Relaxed structures: P63/mmc Nd(0001) on I4/mmm Y2BiO2(101)

14 cells of Nd(0001) on 6 of Y2BiO2(101), with [11-20] along [1-1-1]; the film is strained by +0.7% and −3.0% in the plane and +1.5% along its normal. The learned potential PET-MAD placed the film on the substrate, for up to three pairs of terminations. DFT then relaxed up to 6 Å on each side of the interface, with the rest of the substrate held and the rest of the film rigid, and the same atoms of each slab alone.

The interface (Bi24Nd56O48Y48), relaxed in r2SCAN+rVV10:
176
Lattice="1.9276 6.9724 0 -21.2034 6.9724 0 0 0 38.4" pbc="T T F"
O -0.004 0.624 6.67
O -17.352 7.597 6.67
O -13.497 7.597 6.67
O -9.642 7.597 6.67
O -5.787 7.597 6.67
O -1.931 7.597 6.67
Y -1.932 1.561 7.122
Y -19.28 8.534 7.122
Y -15.425 8.534 7.122
Y -11.57 8.534 7.122
Y -7.714 8.534 7.122
Y -3.859 8.534 7.122
Y -17.351 6.002 8.312
Y -13.496 6.002 8.312
Y -9.641 6.002 8.312
Y -5.785 6.002 8.312
Y -1.93 6.002 8.312
Y -19.279 12.975 8.312
O -19.279 7.028 8.585
O -15.424 7.028 8.585
O -11.569 7.028 8.585
O -7.714 7.028 8.585
O -3.858 7.028 8.585
O -0.003 7.028 8.585
Bi -7.724 3.346 9.21
Bi -3.868 3.346 9.21
Bi -0.013 3.346 9.21
Bi -17.361 10.319 9.21
Bi -13.506 10.319 9.21
Bi -9.651 10.319 9.21
O -17.35 6.5 10.43
O -13.495 6.5 10.43
O -9.64 6.5 10.43
O -5.785 6.5 10.43
O -1.929 6.5 10.43
O -19.278 13.472 10.43
Y -19.279 7.558 10.826
Y -15.424 7.558 10.826
Y -11.568 7.558 10.826
Y -7.713 7.558 10.826
Y -3.858 7.558 10.826
Y -0.003 7.558 10.826
Y -13.493 4.825 11.964
Y -9.638 4.825 11.964
Y -5.783 4.825 11.964
Y -1.928 4.825 11.964
Y -19.276 11.798 11.964
Y -15.421 11.798 11.964
O -15.421 5.884 12.269
O -11.566 5.884 12.269
O -7.71 5.884 12.269
O -3.855 5.884 12.269
O 0 5.884 12.269
O -17.348 12.857 12.269
Bi -3.855 2.132 13.195
Bi 0 2.132 13.195
Bi -17.348 9.104 13.195
Bi -13.493 9.104 13.195
Bi -9.638 9.104 13.195
Bi -5.783 9.104 13.195
O -13.493 5.351 14.121
O -9.638 5.351 14.121
O -5.783 5.351 14.121
O -1.928 5.351 14.121
O -19.276 12.324 14.121
O -15.421 12.324 14.121
Y -19.276 6.41 14.426
Y -15.421 6.41 14.426
Y -11.566 6.41 14.426
Y -7.71 6.41 14.426
Y -3.855 6.41 14.426
Y 0 6.41 14.426
Y -5.78 3.705 15.638
Y -1.934 3.703 15.641
Y -15.435 10.681 15.646
Y -9.625 3.726 15.671
Y -19.288 10.686 15.661
Y -11.544 10.695 15.662
O -11.544 4.793 16.007
O -7.7 4.784 15.999
O -3.857 4.77 15.986
O -0.011 4.768 15.999
O -17.363 11.746 15.997
O -13.491 11.734 15.98
Bi 0.023 0.922 16.997
Bi -17.339 7.924 17.001
Bi -13.497 7.936 16.984
Bi -9.617 7.939 17.015
Bi -5.821 7.933 16.955
Bi -1.94 7.894 16.96
O -5.772 4.139 17.845
O -15.443 11.174 17.846
O -1.955 4.119 17.855
O -9.605 4.216 17.887
O -19.302 11.129 17.882
O -11.53 11.206 17.867
Y -15.428 5.274 18.105
Y -7.664 5.249 18.176
Y -3.858 5.196 18.175
Y -0.037 5.185 18.195
Y -11.533 5.285 18.182
Y -17.377 12.21 18.174
Y -5.782 2.436 19.233
Y -1.971 2.422 19.248
Y -15.444 9.501 19.243
Y -11.476 9.494 19.245
Y -19.314 9.434 19.282
Y -7.665 9.503 19.293
O -13.474 10.527 19.613
O -3.881 3.481 19.791
O -0.064 3.469 19.762
O -7.646 3.557 19.776
O -17.374 10.513 19.759
O -9.587 10.591 19.779
Bi -5.635 6.774 20.647
Bi -1.946 6.678 20.735
Bi -17.451 6.74 20.849
Bi 1.624 6.806 20.807
Bi -9.527 6.916 20.884
Bi -13.357 7.064 20.933
Nd -13.291 11.384 21.641
Nd -7.545 4.297 21.931
Nd -11.217 4.361 21.946
Nd -17.715 11.312 21.875
Nd -3.884 4.149 21.972
Nd -0.133 4.103 21.963
Nd -7.437 8.17 22.978
Nd -3.698 7.89 23.103
Nd -19.416 8.142 23.084
Nd -15.579 8.405 23.056
Nd -2.017 1.176 23.236
Nd -11.379 8.635 23.214
Nd -13.477 5.735 23.912
Nd -15.294 12.097 23.955
Nd -8.888 5.735 25.389
Nd 1.177 5.555 25.53
Nd -6.148 3.272 25.582
Nd -2.528 4.531 25.625
Nd -5.338 6.699 25.949
Nd -7.664 9.319 25.909
Nd -17.567 9.892 25.877
Nd -13.726 10.268 25.941
Nd 0.034 2.193 25.964
Nd -12.218 4.136 26.168
Nd -18.705 6.605 26.25
Nd -14.951 7.104 26.245
Nd -1.678 7.971 26.207
Nd -11.216 7.744 26.323
Nd -4.03 2.906 29
Nd -0.45 3.902 29
Nd -10.225 4.4 29
Nd -6.646 5.396 29
Nd -16.421 5.894 29
Nd -3.066 6.392 29
Nd -12.841 6.89 29
Nd 0.514 7.388 29
Nd -9.262 7.886 29
Nd -19.037 8.384 29
Nd -5.682 8.882 29
Nd -15.458 9.38 29
Nd -11.878 10.376 29
Nd -18.073 11.87 29
Nd -1.953 2.363 31.806
Nd -8.149 3.857 31.806
Nd -4.569 4.853 31.806
Nd -14.345 5.351 31.806
Nd -0.989 5.849 31.806
Nd -10.765 6.347 31.806
Nd -20.54 6.845 31.806
Nd -7.185 7.343 31.806
Nd -16.961 7.841 31.806
Nd -3.605 8.339 31.806
Nd -13.381 8.837 31.806
Nd -9.801 9.833 31.806
Nd -19.577 10.331 31.806
Nd -15.997 11.327 31.806

The strained slab of P63/mmc Nd(0001) alone (Nd56), relaxed in r2SCAN+rVV10:
56
Lattice="1.9276 6.9724 0 -21.2034 6.9724 0 0 0 22.4" pbc="T T F"
Nd -3.26 1.933 6.994
Nd 0.338 2.929 7.005
Nd -9.453 3.441 6.993
Nd -5.878 4.434 6.994
Nd -2.298 5.429 6.996
Nd -12.038 5.927 6.999
Nd 1.281 6.411 6.993
Nd -8.486 6.922 6.991
Nd -18.252 7.428 7.005
Nd -4.892 7.916 6.996
Nd -14.682 8.415 6.994
Nd -11.11 9.418 6.991
Nd -17.284 10.891 7.002
Nd -13.702 11.898 6.997
Nd -5.418 2.45 9.807
Nd -1.834 3.429 9.805
Nd -11.627 3.927 9.81
Nd -8.053 4.932 9.807
Nd -4.465 5.921 9.814
Nd -14.22 6.411 9.799
Nd -0.891 6.92 9.811
Nd -10.65 7.426 9.808
Nd -20.434 7.91 9.806
Nd -7.062 8.405 9.795
Nd -16.861 8.911 9.816
Nd -13.278 9.905 9.809
Nd -19.468 11.395 9.8
Nd -15.885 12.403 9.807
Nd -1.364 1.331 12.906
Nd -7.56 2.825 12.906
Nd -3.98 3.822 12.906
Nd -0.4 4.818 12.906
Nd -10.176 5.316 12.906
Nd -6.596 6.312 12.906
Nd -16.372 6.81 12.906
Nd -3.016 7.308 12.906
Nd -12.792 7.806 12.906
Nd -9.212 8.802 12.906
Nd -18.988 9.3 12.906
Nd -15.408 10.296 12.906
Nd -11.828 11.292 12.906
Nd -18.024 12.786 12.906
Nd -5.483 2.283 15.712
Nd -1.903 3.279 15.712
Nd -8.099 4.773 15.712
Nd -4.52 5.769 15.712
Nd -14.295 6.267 15.712
Nd -0.94 6.765 15.712
Nd -10.715 7.263 15.712
Nd -20.491 7.761 15.712
Nd -7.136 8.259 15.712
Nd -16.911 8.757 15.712
Nd -13.331 9.753 15.712
Nd -9.752 10.749 15.712
Nd -19.527 11.247 15.712
Nd -15.947 12.243 15.712

The interface (Bi24Nd56O48Y48), relaxed in r2SCAN+rVV10:
176
Lattice="1.9276 6.9724 0 -21.2034 6.9724 0 0 0 38.4" pbc="T T F"
O -19.276 6.401 6.836
O -15.421 6.401 6.836
O -11.566 6.401 6.836
O -7.711 6.401 6.836
O -3.856 6.401 6.836
O -0.001 6.401 6.836
Y -13.492 5.435 6.893
Y -9.637 5.435 6.893
Y -5.781 5.435 6.893
Y -1.926 5.435 6.893
Y -19.275 12.407 6.893
Y -15.419 12.407 6.893
Bi -7.714 2.951 8.157
Bi -3.859 2.951 8.157
Bi -0.004 2.951 8.157
Bi -17.352 9.923 8.157
Bi -13.497 9.923 8.157
Bi -9.642 9.923 8.157
O -17.349 6.26 8.815
O -13.494 6.26 8.815
O -9.639 6.26 8.815
O -5.784 6.26 8.815
O -1.928 6.26 8.815
O -19.277 13.233 8.815
Y -19.278 7.319 8.977
Y -15.423 7.319 8.977
Y -11.568 7.319 8.977
Y -7.713 7.319 8.977
Y -3.858 7.319 8.977
Y -0.003 7.319 8.977
Y -13.494 4.755 10.467
Y -9.639 4.755 10.467
Y -5.783 4.755 10.467
Y -1.928 4.755 10.467
Y -19.276 11.728 10.467
Y -15.421 11.728 10.467
O -15.421 5.885 10.686
O -11.566 5.885 10.686
O -7.711 5.885 10.686
O -3.856 5.885 10.686
O -0.001 5.885 10.686
O -17.349 12.857 10.686
Bi -3.855 2.132 11.637
Bi 0 2.132 11.637
Bi -17.348 9.104 11.637
Bi -13.493 9.104 11.637
Bi -9.638 9.104 11.637
Bi -5.783 9.104 11.637
O -13.493 5.351 12.564
O -9.638 5.351 12.564
O -5.783 5.351 12.564
O -1.928 5.351 12.564
O -19.276 12.324 12.564
O -15.421 12.324 12.564
Y -19.276 6.41 12.868
Y -15.421 6.41 12.868
Y -11.566 6.41 12.868
Y -7.71 6.41 12.868
Y -3.855 6.41 12.868
Y 0 6.41 12.868
Y -9.638 3.76 14.111
Y -5.783 3.76 14.111
Y -1.928 3.76 14.111
Y -19.276 10.732 14.111
Y -15.421 10.732 14.111
Y -11.566 10.732 14.111
O -11.566 4.819 14.416
O -7.71 4.819 14.416
O -3.855 4.819 14.416
O 0 4.819 14.416
O -17.348 11.791 14.416
O -13.493 11.791 14.416
Bi -5.816 8.047 15.324
Bi -1.924 8.053 15.297
Bi 0.033 1.074 15.356
Bi -17.325 8.04 15.368
Bi -13.485 8.028 15.412
Bi -9.667 8.03 15.414
O -9.662 4.297 16.306
O -5.785 4.317 16.279
O -1.906 4.287 16.288
O -19.264 11.253 16.295
O -15.416 11.254 16.299
O -11.577 11.255 16.308
Y -15.426 5.361 16.547
Y -11.581 5.362 16.546
Y -3.835 5.375 16.546
Y -17.344 12.341 16.534
Y -7.72 5.361 16.556
Y 0.013 5.368 16.557
Y -5.784 2.653 17.72
Y -1.907 2.668 17.818
Y -19.263 9.631 17.819
Y -15.406 9.611 17.824
Y -7.739 9.629 17.831
Y -11.581 9.62 17.851
O -7.743 3.696 18.079
O -3.843 3.727 18.067
O 0.047 3.722 18.129
O -17.334 10.671 18.082
O -13.493 10.69 18.119
O -9.678 10.697 18.124
Bi -1.837 6.949 19.102
Bi -21.093 6.978 19.222
Bi -6.063 6.948 19.305
Bi -17.152 7.017 19.304
Bi -13.441 7.031 19.549
Bi -9.843 7.018 19.58
O -5.777 3.196 19.905
O -1.901 3.298 20.044
O -9.689 3.317 20.078
Y -3.869 4.366 20.134
O -15.421 10.292 20.137
Y -13.511 11.39 20.149
Y -17.286 11.455 20.065
Y -7.695 4.317 20.162
Y -11.609 4.404 20.157
Y 0 4.455 20.16
O -11.607 10.31 20.18
O -19.223 10.367 20.268
Nd -3.806 8.316 21.215
Nd -1.736 1.589 21.604
Nd -19.296 8.432 21.646
Nd -15.534 8.648 21.828
Nd -7.882 8.733 21.784
Nd -11.664 8.774 21.961
Nd -18.938 11.878 22.881
Nd -13.647 5.689 23.067
Nd -9.855 5.66 23.148
Nd -6.016 6.122 23.093
Nd -15.376 12.355 23.122
Nd -1.704 6.224 23.271
Nd -3.844 3.409 23.632
Nd -7.326 3.109 23.706
Nd 0.362 3.232 24.816
Nd -17.637 8.532 25.115
Nd -13.84 9.588 25.149
Nd -10.189 10.247 25.158
Nd 1.789 6.919 25.339
Nd -4.114 7.948 25.649
Nd -7.844 7.573 25.695
Nd -11.602 6.899 25.791
Nd -15.266 6.163 25.922
Nd -2.723 1.778 26.014
Nd -16.832 11.914 26.047
Nd -8.988 4.185 26.203
Nd -5.261 4.72 26.184
Nd -1.581 5.288 26.305
Nd -4.408 1.524 28.843
Nd -0.828 2.52 28.843
Nd -7.024 4.014 28.843
Nd -3.444 5.01 28.843
Nd -13.22 5.508 28.843
Nd 0.135 6.006 28.843
Nd -9.64 6.504 28.843
Nd -19.416 7.002 28.843
Nd -6.06 7.5 28.843
Nd -15.836 7.998 28.843
Nd -12.256 8.994 28.843
Nd -8.676 9.99 28.843
Nd -18.452 10.488 28.843
Nd -14.872 11.484 28.843
Nd -2.332 0.981 31.65
Nd -4.947 3.471 31.65
Nd -1.368 4.467 31.65
Nd -11.143 4.965 31.65
Nd -7.564 5.961 31.65
Nd -17.339 6.459 31.65
Nd -3.984 6.957 31.65
Nd -13.759 7.455 31.65
Nd -10.18 8.451 31.65
Nd -19.955 8.949 31.65
Nd -6.6 9.447 31.65
Nd -16.375 9.945 31.65
Nd -12.796 10.941 31.65
Nd -18.991 12.435 31.65

The interface (Bi24Nd56O48Y48), relaxed in r2SCAN+rVV10:
176
Lattice="1.9276 6.9724 0 -21.2034 6.9724 0 0 0 38.4" pbc="T T F"
Bi -11.574 3.973 6.973
Bi -7.719 3.973 6.973
Bi -3.864 3.973 6.973
Bi -0.009 3.973 6.973
Bi -17.357 10.945 6.973
Bi -13.502 10.945 6.973
O -0.005 0.376 7.12
O -17.353 7.349 7.12
O -13.498 7.349 7.12
O -9.643 7.349 7.12
O -5.787 7.349 7.12
O -1.932 7.349 7.12
Y -1.935 1.336 7.39
Y -19.283 8.308 7.39
Y -15.428 8.308 7.39
Y -11.573 8.308 7.39
Y -7.718 8.308 7.39
Y -3.863 8.308 7.39
Y -17.352 5.921 8.78
Y -13.497 5.921 8.78
Y -9.642 5.921 8.78
Y -5.787 5.921 8.78
Y -1.931 5.921 8.78
Y -19.28 12.894 8.78
O -19.279 6.997 9.101
O -15.424 6.997 9.101
O -11.568 6.997 9.101
O -7.713 6.997 9.101
O -3.858 6.997 9.101
O -0.003 6.997 9.101
Bi -7.706 3.166 9.984
Bi -3.85 3.166 9.984
Bi 0.005 3.166 9.984
Bi -17.344 10.138 9.984
Bi -13.488 10.138 9.984
Bi -9.633 10.138 9.984
O -17.35 6.437 10.962
O -13.495 6.437 10.962
O -9.64 6.437 10.962
O -5.785 6.437 10.962
O -1.93 6.437 10.962
O -19.278 13.41 10.962
Y -19.28 7.497 11.277
Y -15.425 7.497 11.277
Y -11.57 7.497 11.277
Y -7.714 7.497 11.277
Y -3.859 7.497 11.277
Y -0.004 7.497 11.277
Y -13.493 4.825 12.496
Y -9.638 4.825 12.496
Y -5.783 4.825 12.496
Y -1.928 4.825 12.496
Y -19.276 11.798 12.496
Y -15.421 11.798 12.496
O -15.421 5.884 12.801
O -11.566 5.884 12.801
O -7.71 5.884 12.801
O -3.855 5.884 12.801
O 0 5.884 12.801
O -17.348 12.857 12.801
Bi -3.855 2.132 13.727
Bi 0 2.132 13.727
Bi -17.348 9.104 13.727
Bi -13.493 9.104 13.727
Bi -9.638 9.104 13.727
Bi -5.783 9.104 13.727
O -13.493 5.351 14.653
O -9.638 5.351 14.653
O -5.783 5.351 14.653
O -1.928 5.351 14.653
O -19.276 12.324 14.653
O -15.421 12.324 14.653
Y -19.276 6.41 14.958
Y -15.421 6.41 14.958
Y -11.566 6.41 14.958
Y -7.71 6.41 14.958
Y -3.855 6.41 14.958
Y 0 6.41 14.958
Y -9.647 3.691 16.112
Y -5.8 3.692 16.106
Y -1.957 3.698 16.122
Y -15.378 10.668 16.115
Y -11.559 10.676 16.125
Y -19.267 10.672 16.161
O -7.733 4.737 16.513
O -3.88 4.745 16.507
O 0.001 4.724 16.499
O -11.564 4.754 16.5
O -17.325 11.694 16.5
O -13.466 11.746 16.517
Bi -1.939 7.848 17.547
Bi -5.93 7.8 17.572
Bi -13.402 7.877 17.588
Bi -9.705 7.86 17.556
Bi -17.318 7.854 17.739
Bi 0.131 0.81 17.95
O -5.83 4.148 18.348
O -9.671 4.177 18.364
O -1.969 4.165 18.351
O -19.266 11.19 18.424
O -15.335 11.15 18.353
O -11.527 11.181 18.373
Y -11.558 5.265 18.624
Y -0.048 5.259 18.613
Y -17.273 12.155 18.628
Y -15.37 5.243 18.683
Y -7.741 5.168 18.664
Y -3.899 5.186 18.658
Y -5.842 2.385 19.593
Y -1.976 2.481 19.732
Y -7.767 9.409 19.666
Y -15.311 9.452 19.67
Y -11.481 9.487 19.72
Y -19.296 9.636 19.948
O -3.942 3.475 20.227
O -7.764 3.405 20.264
O -0.081 3.758 20.291
O -13.396 10.455 20.324
O -17.232 10.571 20.313
O -9.596 10.565 20.393
Nd -18.952 13.359 21.761
Nd -11.109 4.984 22.34
Nd -0.584 4.348 22.436
Nd -17.009 7.096 22.379
Nd -4.254 3.796 22.496
Nd -13.527 7.832 22.533
Nd -12.931 11.326 22.491
Nd -7.844 3.064 22.579
Nd -16.742 10.668 22.578
Nd -6.953 6.582 22.663
Nd -3.411 7.221 22.819
Nd -9.786 8.552 22.761
Nd -1.954 1.042 23.29
Nd -19.551 8.766 23.518
Nd 1.285 4.793 25.326
Nd -8.775 5.149 25.44
Nd -14.891 6.438 25.514
Nd -11.445 7.282 25.516
Nd -14.043 9.903 25.499
Nd -10.531 10.774 25.468
Nd -16.5 12.63 25.504
Nd -6.095 2.455 25.609
Nd -5.23 5.976 25.606
Nd -7.728 8.597 25.598
Nd -2.539 3.586 25.653
Nd -1.686 6.939 25.841
Nd -17.423 9.075 25.866
Nd -0.037 1.244 26.083
Nd -4.01 2.048 28.688
Nd -0.43 3.044 28.688
Nd -10.206 3.542 28.688
Nd -6.626 4.538 28.688
Nd -3.046 5.535 28.688
Nd -12.822 6.032 28.688
Nd 0.533 6.531 28.688
Nd -9.242 7.029 28.688
Nd -19.018 7.527 28.688
Nd -5.662 8.025 28.688
Nd -15.438 8.523 28.688
Nd -11.858 9.519 28.688
Nd -18.054 11.013 28.688
Nd -14.474 12.009 28.688
Nd 0.109 1.097 31.494
Nd -6.087 2.591 31.494
Nd -2.507 3.587 31.494
Nd -12.283 4.085 31.494
Nd 1.073 4.583 31.494
Nd -8.703 5.081 31.494
Nd -5.123 6.077 31.494
Nd -14.899 6.575 31.494
Nd -1.543 7.074 31.494
Nd -11.319 7.572 31.494
Nd -7.739 8.568 31.494
Nd -17.515 9.066 31.494
Nd -13.935 10.062 31.494
Nd -16.551 12.552 31.494
